Relaxed surfaces of Sr4Sb6O19 (I23)

Miller indices refer to the conventional cell with roughly a = 9.4 Å. A slab's termination, or an adsorbate's site, needn't be the most stable one. Unless it was free, the lattice is the bulk crystal's, which may come from another functional.

A (211) slab (57 O, 18 Sb and 12 Sr atoms), relaxed in r2SCAN with the first 30 atoms held:
87
Lattice="8.1252 0 0 0 13.2684 0 0 0 27.8085" pbc="T T F"
Sr 7.329 6.634 12.286
O 4.693 6.938 12.336
O 7.402 1.843 12.448
O 4.658 2.388 12.484
O 4.658 10.88 12.484
Sb 4.539 8.877 12.568
Sr 1.912 1.951 12.737
Sr 1.912 11.317 12.737
O 1.95 6.634 12.79
O 7.402 11.122 12.975
Sb 6.294 3.317 13.189
Sb 3.586 5.559 13.243
O 7.935 4.345 13.482
O 0.307 8.619 13.658
O 3.015 9.136 13.77
O 2.708 0 13.863
Sr 5.098 0 13.863
O 5.227 4.792 13.986
O 2.518 4.132 14.121
O 5.723 8.781 14.162
Sb 1.831 7.709 14.484
Sb 7.248 9.951 14.537
O 6.024 2.289 14.834
O 3.467 6.634 14.936
O 0.759 2.388 15.242
Sb 0.877 4.392 15.158
O 0.607 6.33 15.225
O 0.759 10.88 15.242
O 6.024 11.283 15.36
Sr 1.912 0 16.116
O 1.483 3.753 7.861
O 1.671 10.859 8.292
O 2.032 0.447 8.352
O 2.776 8.522 8.541
Sb 1.801 2.253 8.879
Sr 0.152 8.768 8.919
O 7.544 0.02 8.96
Sr 7.274 4.574 9.114
O 4.68 4.633 9.214
Sb 1.047 12.312 9.45
Sb 3.307 10.099 9.457
O 5.171 10.608 9.493
O 5.847 2.128 9.817
O 0.219 6.619 9.873
Sr 2.749 6.468 9.982
O 0.321 2.528 10.055
O 7.957 10.823 10.243
O 3.073 2.247 10.284
O 2.666 11.663 10.441
Sb 7.206 1.029 10.651
Sb 4.615 3.409 10.665
O 0.807 0.076 11.143
O 3.233 8.95 11.063
Sb 6.276 10.977 11.27
O 6.004 12.902 11.343
O 6.199 8.983 11.433
O 6.23 4.333 11.474
O 3.301 4.616 11.572
O 2.049 8.516 16.226
O 7.419 0.35 16.317
O 7.356 4.303 16.323
Sr 4.564 8.81 16.311
O 7.293 8.945 16.267
Sr 4.558 4.678 16.383
Sb 7.268 2.29 16.475
O 4.605 13.225 16.581
O 2.043 4.53 16.764
O 3 2.024 17.056
Sb 0.778 9.831 17.1
Sb 6.271 12.22 17.152
O 2.433 10.901 17.358
Sr 7.388 6.718 17.548
O 5.673 2.589 17.564
O 4.943 6.791 17.629
O 7.873 11.343 17.822
O 5.162 10.743 17.952
O 0.367 2.348 18.088
Sb 4.408 1.191 18.203
Sb 2.04 3.284 18.331
O 0.76 8.514 18.488
O 5.926 0.07 18.783
Sb 3.548 11.142 18.901
Sr 2.865 7.161 19.023
O 3.193 12.998 19.084
O 1.902 4.857 19.36
O 3.515 2.461 19.451
O 3.34 9.637 19.928

A (110) slab (38 O, 12 Sb and 8 Sr atoms), relaxed in r2SCAN with the first 24 atoms held:
58
Lattice="8.1252 0 0 -2.7084 7.6605 0 0 0 28.3641" pbc="T T F"
O -2.402 7.567 11.832
O 4.658 2.452 11.946
O 0.759 5.209 11.946
O 6.024 4.801 12.045
Sb -0.877 6.366 12.092
O 3.015 0.299 12.187
O 3.015 7.455 12.349
Sr 1.912 2.704 12.383
O -0.724 2.415 12.492
Sb 7.248 0.62 13.259
O -0.724 6.133 14.03
O 0.759 1.073 14.334
O 2.708 3.83 14.334
Sr 5.098 3.83 14.334
Sr 1.912 6.083 14.334
O 4.658 6.588 14.334
O 6.024 1.362 14.638
Sb -1.831 7.04 15.409
O 2.518 0.123 16.177
Sr 1.912 2.704 16.285
O 6.024 5.328 16.319
O -0.724 2.942 16.481
Sb 6.294 1.295 16.577
O 2.518 7.28 16.624
O 2.482 2.433 7.425
Sr 0.041 2.652 7.719
O 3.735 5.025 7.804
O 0.333 0.351 7.883
Sr -0.083 7.591 7.945
O 0.65 5.078 8.033
Sb 3.518 3.378 8.721
O 5.327 3.816 9.411
Sr 4.66 6.652 9.507
O 3.461 1.57 9.634
O 1.958 6.805 9.819
Sb 0.878 5.143 9.928
O 6.234 1.326 10.147
O -0.13 3.421 10.062
O -0.775 6.296 10.099
O 2.492 4.062 10.227
Sb 4.559 0.69 11.021
Sb 6.302 3.134 10.997
O 4.692 2.478 16.66
O 0.781 5.244 16.744
O 7.94 0.274 16.839
Sb -0.822 4.489 17.656
Sb 0.856 7.03 17.715
O 3.135 4.003 18.053
Sr 4.545 6.35 18.513
O 3.282 1.077 18.615
O 6.083 1.378 18.583
O -0.756 6.245 18.585
Sb 4.51 2.619 18.654
O 5.759 4.147 18.817
O 0.446 3.492 18.883
O 2.057 6.221 19.195
Sb 2.04 4.273 19.659
O 3.621 3.173 20.384

A (312) slab (95 O, 30 Sb and 20 Sr atoms), relaxed in r2SCAN with the first 49 atoms held:
145
Lattice="8.1252 0 0 2.7084 20.2678 0 0 0 27.7807" pbc="T T F"
Sr 10.037 16.35 11.743
O 7.402 16.659 11.735
O 3.467 9.613 11.838
O 2.708 2.895 12.038
Sr 5.098 2.895 12.038
O 8.732 9.369 12.179
O 4.658 16.446 12.238
Sb 9.003 7.453 12.479
O 6.024 5.327 12.558
O 7.366 12.218 12.74
O 3.015 18.559 12.715
O 5.723 19.088 12.727
O 1.985 11.676 12.808
O 0.759 5.501 12.94
Sb 6.294 15.476 12.885
Sr 4.62 11.837 13.071
O 8.432 18.813 13.179
Sb 9.003 13.264 13.257
Sb 9.956 20.033 13.327
O 2.518 14.328 13.35
O 7.366 7.528 13.643
Sb 4.539 17.821 13.698
O 0.759 0.811 13.843
Sr 4.62 8.005 13.808
O 7.935 14.862 13.761
O 6.024 1.229 13.884
O 5.227 14.24 14.018
Sb 7.248 5.577 14.104
O 1.985 7.858 14.079
O 7.402 3.629 14.242
Sr 1.912 3.321 14.25
O 6.175 16.851 14.345
O 5.417 10.134 14.545
Sr 7.806 10.134 14.545
O 4.658 3.416 14.746
O 3.315 16.607 14.687
Sb 3.586 14.691 14.987
O 8.732 12.565 15.066
O 3.015 5.53 15.222
O 5.723 6.059 15.235
O 10.075 19.457 15.248
O 4.693 18.914 15.315
Sb 6.294 2.447 15.393
O 3.467 12.739 15.448
Sr 7.329 19.075 15.578
O 8.432 5.784 15.687
Sb 0.877 0.235 15.764
Sb 1.831 7.004 15.834
O 2.518 1.299 15.858
O 7.973 2.052 7.124
O 4.611 19.675 7.09
O 5.973 4.093 7.591
O 6.66 17.49 7.657
O 3.087 4.267 8.03
O 6.216 11.041 7.982
Sb 1.067 0.893 8.115
Sr 9.317 17.488 8.211
Sb 6.153 19.168 8.343
O 7.968 19.885 8.306
Sb 4.54 5.331 8.434
O 4.219 13.244 8.404
Sb 7.251 3.201 8.677
O 6.072 6.537 8.8
O 3.335 6.82 8.944
O 10.603 19.939 8.896
Sb 4.725 11.492 9.015
Sr 9.938 13.626 9.028
O 2.732 0.66 9.087
O 7.355 13.84 9.142
O 4.586 9.475 9.201
Sr 5.263 15.344 9.179
O 2.486 15.928 9.336
Sr 7.186 9.262 9.369
O 0.775 2.356 9.455
O 6.046 2.037 9.615
O 1.831 9.148 9.775
Sb 6.274 0.139 9.957
O 7.547 4.503 10.091
O 3.025 11.736 10.103
O 5.868 18.43 10.119
O 8.469 11.387 10.21
O 4.791 4.774 10.311
Sb 3.529 8.246 10.285
O 8.851 18.461 10.434
Sr 2.002 4.648 10.526
Sb 6.303 6.04 10.739
O 5.726 11.654 10.702
O 7.921 7.095 10.826
Sb 7.264 12.869 10.776
O 4.69 0.256 11.14
O 5.205 7.616 11.192
Sb 1.856 10.562 11.182
O 8.917 13.904 11.387
O 5.975 14.267 11.415
O 7.415 0.557 11.523
Sr 1.938 0.782 11.49
O 2.514 6.999 11.508
Sb 7.206 18.579 11.609
Sr 7.22 14.85 16.065
Sb 4.52 4.823 16.207
O 1.976 14.775 16.18
O 7.922 1.779 16.325
O 3.459 8.003 16.42
O 5.229 1.184 16.468
O 8.708 8.448 16.469
Sb 1.859 12.795 16.648
O 4.686 15.173 16.573
O 6.148 3.798 16.836
Sr 4.561 10.406 16.768
O 1.964 10.883 16.836
O 3.184 3.581 17.077
O 7.348 10.657 17.13
O 5.711 12.764 17.174
O 7.361 17.052 17.195
Sr 2.681 16.955 17.338
Sb 3.686 1.758 17.532
O 3.371 19.545 17.591
O 1.884 6.374 17.725
O 8.416 13.376 17.661
O 4.686 5.868 17.808
O 6.316 19.986 17.857
Sr 7.357 6.195 18.016
Sb 8.913 9.712 18.013
Sb 4.654 14.08 18.24
O 8.508 17.12 18.159
O 3.053 13.05 18.25
Sb 3.466 7.427 18.428
O 5.126 8.503 18.508
Sb 7.109 12.137 18.472
Sr 7.096 2.524 18.77
O 2.428 9.079 18.793
O 1.837 1.541 18.863
Sb 4.732 19.92 18.899
O 4.606 2.223 19.096
O 7.722 8.564 19.129
O 4.242 15.738 19.069
O 8.184 4.397 19.259
O 8.585 11.199 19.349
O 6.31 13.88 19.344
Sr 2.376 4.486 19.408
O 5.768 11.048 19.406
Sr 6.515 16.668 19.449
O 3.375 6.598 20.094
Sb 6.099 9.208 20.055
O 4.9 18.558 20.112

A (321) slab (95 O, 30 Sb and 20 Sr atoms), relaxed in r2SCAN with the first 53 atoms held:
145
Lattice="8.1252 0 0 -2.7084 20.2678 0 0 0 28.5398" pbc="T T F"
O 1.95 3.822 11.883
O -0.19 1.443 12.129
Sb 3.586 2.681 12.124
Sb 4.539 6.066 12.089
O 4.658 8.05 12.385
O -1.95 14.767 12.585
O 2.518 1.113 12.717
O 5.227 1.787 12.709
Sr 1.912 8.431 12.715
O 3.315 15.14 12.778
O -0.724 8.194 12.912
O 0.307 5.607 13.11
O -0.724 12.211 13.148
O 3.315 19.437 13.068
O 3.015 6.094 13.317
O 4.658 12.739 13.287
Sr 1.912 12.263 13.452
O -1.95 19.457 13.487
O 5.723 5.671 13.635
Sb 1.831 4.557 13.749
Sb 0.877 1.173 13.784
Sr -0.797 16.947 13.895
O 3.467 3.416 13.99
O 4.693 17.236 14.002
O 0.607 3.063 14.216
Sb -0.877 6.749 14.225
O 2.708 10.134 14.19
Sr 5.098 10.134 14.19
Sb 6.294 13.519 14.155
O 1.95 16.851 14.39
O -0.19 14.472 14.637
Sb 3.586 15.71 14.631
Sb 4.539 19.095 14.596
O 7.366 0.811 14.892
O 0.759 7.528 15.092
Sr 4.62 1.192 15.222
O 2.518 14.143 15.224
O 5.227 14.816 15.216
O 6.024 7.901 15.285
O 1.985 0.955 15.42
O 6.024 12.199 15.576
O 0.307 18.637 15.617
O 1.985 4.972 15.656
O 7.366 5.501 15.795
O 3.015 19.123 15.825
Sr 4.62 5.024 15.96
O 0.759 12.218 15.995
O -2.402 18.7 16.142
Sb 0.877 14.202 16.291
Sb 1.831 17.587 16.256
Sr 1.912 9.708 16.402
O -0.724 9.997 16.509
O 3.467 16.446 16.497
O 4.316 16.737 7.532
O 4.828 2.244 7.801
O 0.59 8.973 7.796
O 3.907 19.988 7.931
Sr 7.194 2.226 7.992
O 2.004 6.385 8.283
O 3.316 13.794 8.345
Sr -0.327 6.691 8.544
O 0.235 20.203 8.623
O 1.89 11.541 8.78
Sb 3.425 15.713 8.827
Sb 3.385 7.588 8.939
Sb 4.566 18.534 8.9
Sb 4.409 0.961 9.125
O -0.016 4.202 9.094
O -1.838 17.862 9.176
Sr 2.368 4.271 9.389
Sb 0.759 9.909 9.387
O -0.901 11.038 9.377
Sr 4.539 10.893 9.457
O 1.594 15.247 9.481
O 5.335 8.566 9.561
Sb 1.833 13.264 9.588
O 3.082 17.464 9.649
O 2.581 9.161 9.899
O 6.146 1.74 10.098
Sr -0.884 15.875 10.231
O 3.293 2.135 10.281
O 4.654 15.317 10.294
O -0.061 8.359 10.381
O 3.342 6.426 10.54
O 0.175 13.383 10.568
O 4.774 19.481 10.632
O 5.664 12.796 10.651
O 1.995 19.965 10.73
Sr -0.749 19.539 10.861
O 6.209 6.376 10.993
O 2.995 12.935 11.092
Sb -0.871 11.765 11.228
Sb 6.308 8.357 11.265
O 0.838 10.766 11.31
Sr 7.267 3.891 11.424
O 4.667 4.216 11.468
Sb 6.302 0.477 11.61
O 5.987 10.289 11.671
O -0.015 17.376 11.726
Sb 4.555 13.994 11.753
Sr 2.304 17.515 11.951
Sr -0.206 2.86 16.641
O 5.521 2.861 16.66
Sb 0.818 6.314 16.663
O 0.604 16.084 16.694
O 4.621 9.606 16.806
Sb -0.848 19.768 16.773
O 2.509 7.186 17.134
Sb 6.276 8.533 17.209
Sb -0.852 11.839 17.16
O -0.716 13.831 17.427
O 3.498 0.247 17.621
Sr 4.717 14.317 17.65
O -0.182 7.638 17.675
O 2.995 11.487 17.65
O 5.235 6.949 17.834
O 0.577 0.555 17.858
O 2.08 14.012 17.896
O 0.638 5.003 18.111
O 2.007 17.96 18.145
O 2.202 2.795 18.218
O 5.672 12.005 18.271
O -0.755 18.52 18.305
Sr 4.619 18.213 18.429
O 3.793 4.999 18.497
Sb 4.414 10.516 18.644
O 0.408 11.359 18.606
Sb 3.548 7.078 18.751
Sr 5.069 2.106 18.885
O 5.652 16.088 18.924
O 5.998 9.395 18.985
Sb 1.946 12.42 19.117
O 3.279 8.912 19.217
Sb 2.087 4.495 19.276
Sr -0.048 15.802 19.334
Sb 0.882 19.248 19.286
Sb 1.154 1.649 19.436
O 7.526 2.319 19.371
O 2.531 20.107 19.715
O 2.304 6.32 20.061
O 3.492 11.589 20.082
O 2.376 0.437 20.235
O 1.219 13.625 20.354
O 0.625 17.852 20.541
O 1.728 3.28 20.689

A (310) slab (76 O, 24 Sb and 16 Sr atoms), relaxed in r2SCAN with the first 53 atoms held:
116
Lattice="9.3821 0 0 -4.6911 14.8345 0 0 0 28.9871" pbc="T T F"
O 3.137 6.694 11.881
O 6.245 6.885 11.945
O 6.676 0.041 12.41
O 4.792 4.543 12.379
O -0.101 9.493 12.361
Sr 6.071 10.122 12.386
Sb 4.691 0.042 12.517
O 0 0.237 12.582
O -1.984 14.812 12.601
Sr -1.38 5.061 12.736
Sb 1.52 1.483 12.997
Sb 7.862 1.483 12.997
Sb 4.691 6.414 13.039
Sb 0 11.387 12.956
Sr 3.311 12.74 13.259
O 0 2.73 13.413
O 2.707 2.99 13.393
Sb 4.691 2.925 13.478
O 6.676 2.926 13.584
Sr 1.38 7.679 13.608
O 4.59 8.308 13.634
O 0.101 13.259 13.616
O 1.554 10.916 14.05
O -1.554 11.107 14.113
O 4.691 1.068 14.244
O 0 5.934 14.481
O 3.377 5.934 14.481
O 6.005 5.934 14.481
O 4.691 10.8 14.718
O 7.828 0.76 14.848
O 1.554 0.952 14.912
O 4.59 3.56 15.328
O 4.792 13.443 15.346
Sr 1.38 4.189 15.353
O -2.707 8.942 15.377
Sb 4.691 8.942 15.484
O 0 9.137 15.549
O 2.707 8.878 15.568
Sr -1.38 13.962 15.702
Sb 4.691 5.453 15.923
Sb 0 0.481 16.006
Sb -1.52 10.384 15.964
Sb 1.52 10.384 15.964
Sr -1.38 6.806 16.226
O 0 11.631 16.38
Sb 4.691 11.826 16.445
O 2.707 11.891 16.36
Sr 6.071 1.745 16.575
O -0.101 2.374 16.601
O 4.792 7.325 16.583
O -2.707 11.827 16.551
O 6.245 4.982 17.017
O 3.137 5.174 17.08
O -0.005 4.316 8.442
O -0.001 7.654 8.804
O 1.507 12.697 8.92
O -1.652 12.723 8.981
O 2.122 5.921 9.357
O 0.147 10.433 9.453
Sb 0.091 5.865 9.579
O 4.721 6.12 9.554
O 7.446 5.816 9.67
Sr 3.012 11.128 9.901
Sb -0.1 2.706 9.952
O 4.722 8.599 10.041
Sb -0.055 12.38 9.957
Sb 6.265 7.248 10.058
Sb 3.205 7.324 10.059
O -2.057 8.827 10.33
Sb -0.038 8.823 10.439
O 2.055 8.817 10.367
Sr 3.147 3.801 10.654
O -0.216 14.209 10.725
Sr -3.067 13.526 10.775
O 0.384 4.416 10.945
O 1.529 1.956 11.019
O 7.818 2.425 11.227
O 0.084 7.013 11.301
O -1.338 11.794 11.541
O 4.681 11.84 11.469
O 1.296 11.878 11.542
O 4.598 1.94 11.787
O 4.703 9.957 17.19
O 8.071 0.031 17.434
O -3.389 14.78 17.398
O 4.677 0.015 17.509
O -0.065 4.846 17.817
O -1.433 9.727 17.827
O 1.505 9.987 17.918
Sr 1.627 13.17 18.199
O 4.512 12.409 18.26
O -0.21 7.372 18.412
Sb -0.061 2.97 18.537
O 2.02 3.024 18.469
O 7.288 2.934 18.613
O 4.644 3.202 18.882
Sb 3.129 4.532 18.874
Sb 6.187 4.493 18.9
Sr 2.983 0.724 19.041
Sr 3.605 8.308 18.96
Sb 4.664 14.275 19.012
Sb 0.099 9.192 19.071
O 4.662 5.663 19.432
Sr -3.011 11.082 19.401
O 0.253 1.344 19.503
O 2.035 5.875 19.643
Sb 0.017 5.821 19.657
O 7.3 5.75 19.757
O -3.106 13.708 19.896
O 3.092 13.917 19.999
O 0.039 3.958 20.241
O 1.587 8.769 20.167
O 5.363 9.098 20.26
O -1.084 9.834 20.408
O -0.196 6.86 21.201
Sr -2.332 7.939 21.295

A (411) slab (95 O, 30 Sb and 20 Sr atoms), relaxed in r2SCAN with the first 63 atoms held:
145
Lattice="13.2684 0 0 -6.6342 14.0732 0 0 0 28.4522" pbc="T T F"
O 1.843 12.299 11.907
O 2.502 2.807 11.985
O 6.634 3.127 11.991
O 4.649 8.163 12.123
O 10.766 3.381 12.187
Sb 1.075 4.141 12.349
Sb 3.317 13.567 12.318
O -2.147 12.443 12.414
Sr 6.634 0.828 12.641
Sb -2.242 5.242 12.738
O -0.304 5.52 12.73
O 11.426 0.738 12.795
O 4.246 5.379 12.787
O 9.022 5.379 12.787
Sr -1.951 9.842 12.902
Sr 1.951 9.842 12.902
O 6.634 9.82 12.963
O 4.345 12.068 13.047
O 2.147 0.307 13.099
O 0 2.689 13.23
O 6.938 7.057 13.273
O -2.388 7.131 13.406
O 2.388 7.131 13.406
O -4.649 11.637 13.351
Sb 8.877 7.268 13.455
O 8.924 0.201 13.827
Sb 5.559 8.369 13.844
Sr 6.634 4.507 13.942
Sb -3.317 13.016 13.875
O 1.843 4.481 14.118
O -4.132 9.062 14.196
O 0 9.382 14.202
O 4.649 0.345 14.334
O 4.132 9.635 14.399
Sb 3.317 5.748 14.53
O -2.147 4.624 14.625
Sb 7.709 10.395 14.561
Sr 0 7.083 14.853
Sb 4.392 11.496 14.95
O 6.33 11.775 14.941
O 4.792 6.992 15.006
O -2.388 11.633 14.998
O 2.388 11.633 14.998
Sr 1.951 2.024 15.113
Sr 11.317 2.024 15.113
O 6.634 2.002 15.175
O 4.345 4.249 15.258
O 8.781 6.562 15.31
O 6.634 8.944 15.441
O 0.304 13.311 15.485
O 8.619 3.819 15.563
O -4.246 13.386 15.618
O 4.246 13.386 15.618
Sb 2.242 13.523 15.666
O 2.289 6.456 16.039
Sb 5.559 0.55 16.055
Sb 9.951 5.198 16.086
Sr 0 10.762 16.153
O -4.792 10.736 16.329
O 9.136 1.243 16.407
O 0 1.564 16.414
O -1.985 6.599 16.546
O 4.132 1.817 16.61
O 3.67 8.86 8.041
O 4.41 13.824 7.951
O -2.456 8.845 8.564
Sr -4.62 10.264 8.6
O -0.047 11.214 8.588
Sr 4.434 11.589 8.626
O 8.787 1.931 8.709
O 0.386 8.512 8.725
O 2.021 13.054 8.927
O 8.511 7.761 9.094
Sb 2.202 8.87 9.135
Sb 9.928 0.541 9.243
Sb -0.991 9.77 9.478
O 6.593 10.561 9.64
O -2.557 11.21 9.784
O 2.446 10.595 9.902
O 11.185 1.918 9.98
Sb -3.178 7.568 10.138
Sb 1.013 12.011 10.128
O 4.597 6.255 10.223
Sr 6.42 8.181 10.41
O -4.266 13.219 10.447
O -0.469 13.386 10.407
Sb -2.324 12.962 10.57
O 4.279 13.149 10.629
Sr 8.808 3.267 10.659
O -2.637 5.81 10.673
O 4.095 0.939 10.837
O 0.089 3.472 10.795
Sr 4.649 3.787 10.866
O 2.19 8.075 10.864
O -1.637 8.521 10.894
O 0.333 0.72 10.985
O -0.056 10.558 11.076
O 8.965 0.786 11.203
O 2.124 5.274 11.169
Sb 2.172 0.994 11.327
Sb 12.189 2.103 11.574
Sb 3.367 6.708 11.608
O 8.949 8.126 11.648
Sr 6.486 12.122 11.587
Sb 7.764 2.538 16.843
O 4.569 10.81 16.798
Sb -3.404 12.089 16.835
Sr 6.594 13.327 16.935
Sb 4.459 3.664 17.085
Sr 8.942 8.261 17.073
O 10.855 3.828 17.175
Sr 4.969 8.348 17.243
O -1.876 13.232 17.182
O 6.308 3.976 17.282
O 0.055 8.228 17.319
O 2.08 9.932 17.342
O 2.524 3.812 17.531
O -2.388 10.505 17.494
O 6.576 1.181 17.604
O 2.283 12.731 17.579
O 9.087 5.702 17.778
Sb 2.381 5.821 17.842
O 0.519 5.506 17.99
O 4.333 5.512 17.987
O -4.657 12.451 18.238
Sr -0.346 3.121 18.317
Sb -1.017 6.871 18.343
Sb 3.324 11.279 18.289
O 8.414 3.1 18.532
O 6.977 8.355 18.524
O 2.707 7.523 18.669
Sb 1.257 8.962 18.844
O -2.455 8.15 18.878
Sb 9.979 4.162 19.158
Sr 7.149 5.792 19.169
O 4.941 11.708 19.185
O -1.672 5.416 19.339
Sb -2.046 9.965 19.309
O -0.193 10.385 19.254
Sr 7.337 10.62 19.42
O 11.111 2.781 19.727
O 0.152 7.685 19.82
O 2.551 10.147 19.784
O -3.459 10.483 20.349
O 8.897 5.007 20.437

A (100) slab (57 O, 18 Sb and 12 Sr atoms), relaxed in r2SCAN:
87
Lattice="9.3821 0 0 0 9.3821 0 0 0 30.1953" pbc="T T F"
O 0.048 3.065 7.624
O 9.334 6.317 7.624
Sb 0 4.691 8.542
O 7.429 4.432 8.856
O 1.953 4.95 8.856
Sr 8.174 1.69 9.043
Sr 1.208 7.692 9.043
O 4.691 4.691 9.051
O 5.951 0.018 10.167
O 3.128 2.62 10.231
O 6.254 6.762 10.231
O 3.431 9.364 10.167
O 0 0 10.338
O 6.174 2.652 10.309
Sb 3.172 4.652 10.269
Sb 6.211 4.73 10.269
O 3.208 6.731 10.309
O 0.084 3.343 10.408
O 9.299 6.039 10.408
Sb 4.666 1.522 10.495
Sb 4.716 7.86 10.495
O 4.691 4.691 11.639
Sr 1.267 1.44 11.739
Sr 8.115 7.943 11.739
Sb 0 4.691 11.805
O 2.027 4.645 11.877
O 7.355 4.737 11.877
O 4.619 1.535 12.408
O 4.763 7.847 12.408
O 9.29 3.18 13.117
O 0.092 6.202 13.117
O 6.663 0.07 13.535
O 2.72 9.312 13.535
Sb 4.691 0 13.623
Sr 6.126 3.4 13.693
Sr 3.256 5.982 13.693
O 0 0 13.778
O 1.556 1.979 15.021
O 7.826 7.403 15.021
Sb 1.517 0 15.098
Sb 7.865 0 15.098
O 4.691 1.331 15.098
Sb 0 3.183 15.098
O 1.334 4.691 15.098
O 4.691 4.691 15.098
O 8.048 4.691 15.098
Sb 0 6.199 15.098
O 4.691 8.051 15.098
O 7.826 1.979 15.174
O 1.556 7.403 15.174
O 0 0 16.418
Sr 3.256 3.4 16.503
Sr 6.126 5.982 16.503
Sb 4.691 0 16.572
O 2.72 0.07 16.66
O 6.663 9.312 16.66
O 0.092 3.18 17.078
O 9.29 6.202 17.078
O 4.763 1.535 17.787
O 4.619 7.847 17.787
O 7.355 4.645 18.318
O 2.027 4.737 18.318
Sb 0 4.691 18.39
Sr 8.115 1.44 18.456
Sr 1.267 7.943 18.456
O 4.691 4.691 18.556
Sb 4.716 1.522 19.7
Sb 4.666 7.86 19.7
O 9.299 3.343 19.788
O 0.084 6.039 19.788
O 0 0 19.857
O 3.208 2.652 19.886
Sb 3.172 4.73 19.927
Sb 6.211 4.652 19.927
O 6.174 6.731 19.886
O 3.431 0.018 20.028
O 6.254 2.62 19.964
O 3.128 6.762 19.964
O 5.951 9.364 20.028
O 4.691 4.691 21.144
Sr 1.208 1.69 21.153
Sr 8.174 7.692 21.153
O 1.953 4.432 21.339
O 7.429 4.95 21.339
Sb 0 4.691 21.654
O 9.334 3.065 22.571
O 0.048 6.317 22.571

A (201) slab (95 O, 30 Sb and 20 Sr atoms), relaxed in r2SCAN with the first 53 atoms held:
145
Lattice="9.3821 0 0 0 20.9791 0 0 0 26.1424" pbc="T T F"
Sr 1.38 16.166 11.22
O 4.59 8.894 11.345
Sr 3.311 0.247 11.59
O 2.707 6.899 11.636
O 0 13.763 11.561
Sb 0 3.457 11.653
Sb 4.691 6.973 11.712
O 6.676 7.079 11.726
O 6.245 14.408 11.771
O 0 6.881 11.896
O 3.137 14.317 11.951
O 4.792 19.061 11.991
O 7.828 4.564 12.093
O 4.691 12 12.149
O 0.101 20.799 12.053
O 1.554 4.474 12.274
O 1.984 11.802 12.318
Sb 0 11.908 12.333
O 7.398 11.983 12.409
Sb 4.691 15.424 12.391
O 4.691 5.118 12.484
Sr 8.003 18.634 12.454
O 9.281 9.987 12.699
Sr 6.071 2.715 12.824
Sb 1.52 6.294 13.071
Sb 7.862 6.294 13.071
O 0 16.783 13.071
O 3.377 16.783 13.071
O 6.005 16.783 13.071
Sr 6.071 9.873 13.318
O 9.281 2.601 13.443
O 7.398 0.605 13.734
O 4.691 7.469 13.659
Sr 8.003 14.932 13.688
Sb 0 0.68 13.81
O 1.984 0.785 13.824
Sb 4.691 18.143 13.751
O 1.554 8.114 13.868
O 4.691 0.588 13.994
O 7.828 8.024 14.049
O 0.101 12.767 14.089
O 0 5.706 14.247
O 4.792 14.506 14.151
O 3.137 19.249 14.191
O 6.676 5.508 14.416
Sb 4.691 5.614 14.431
O 6.245 19.159 14.372
O 2.707 5.689 14.506
Sb 0 9.13 14.489
Sr 3.311 12.341 14.552
O 0 19.804 14.581
O 4.59 3.693 14.797
Sr 1.38 17.4 14.922
O 8.579 4.689 7.407
O 7.267 17.53 7.584
O 3.156 18.531 7.728
O 0.285 19.2 7.679
O 9.348 12.522 7.858
Sb 4.307 7.128 8.137
Sb 0.431 3.602 8.241
O 2.282 3.747 8.169
O 4.16 17.693 8.324
O 5.654 8.58 8.42
Sr 8.167 10.559 8.415
O 9.189 1.791 8.502
Sb 8.082 18.649 8.787
O 3.168 8.475 8.938
Sb 1.685 18.973 8.998
O 9.052 8.504 9.093
Sr 6.656 15.522 9.067
Sr 6.009 1.099 9.309
O 9.083 15.296 9.366
Sr 8.102 6.544 9.461
Sb 0.023 13.412 9.506
O 7.962 20.538 9.539
Sb 4.581 9.757 9.639
O 7.358 13.118 9.561
O 4.712 20.192 9.635
O 1.628 20.805 9.641
O 1.982 13.528 9.671
O 4.757 6.213 9.849
O 4.696 13.171 9.832
O 3.089 10.886 9.902
O 0.145 4.457 9.973
O 6.159 10.752 10.012
O 0.138 18.199 10.053
Sb 0.008 0.751 10.241
O 6.755 18.119 10.18
Sb 4.73 18.343 10.185
O 0.028 11.407 10.424
Sr 3.241 3.94 10.467
O 2.705 18.333 10.491
O 4.708 16.382 10.598
Sr 1.212 9.1 10.666
O 1.308 2.133 10.92
O 4.716 2.164 10.934
Sb 3.131 12.658 10.913
O 8.048 2.069 10.954
Sb 6.187 12.608 10.982
O 4.716 10.423 15.208
O 1.308 10.455 15.222
O 8.048 10.519 15.189
Sb 3.131 20.909 15.229
Sb 6.187 20.959 15.161
Sr 1.212 3.487 15.477
O 4.708 17.185 15.544
O 0.028 1.18 15.718
Sr 3.241 8.648 15.675
O 2.705 15.234 15.651
Sb 0.008 11.836 15.902
Sb 4.73 15.224 15.957
O 6.755 15.448 15.962
O 6.159 1.836 16.131
O 0.138 15.367 16.09
O 3.089 1.701 16.241
O 0.145 8.13 16.17
O 4.757 6.374 16.294
O 4.696 20.395 16.31
Sb 4.581 2.83 16.504
O 1.628 12.762 16.501
O 4.712 13.374 16.508
O 1.982 20.039 16.472
O 7.962 13.029 16.603
Sb 0.023 20.155 16.636
O 7.358 20.448 16.581
Sr 8.102 6.044 16.681
Sr 6.009 11.489 16.834
O 9.083 18.27 16.776
O 9.052 4.084 17.05
Sb 1.685 14.593 17.145
Sr 6.656 18.045 17.076
O 3.168 4.113 17.204
Sb 8.082 14.918 17.356
O 9.189 10.797 17.64
Sr 8.167 2.029 17.727
O 5.654 4.007 17.723
O 4.16 15.874 17.818
Sb 0.431 8.985 17.902
Sb 4.307 5.46 18.006
O 2.282 8.841 17.973
O 9.348 0.066 18.285
O 3.156 15.035 18.414
O 0.285 14.366 18.464
O 7.267 16.037 18.558
O 8.579 7.899 18.736
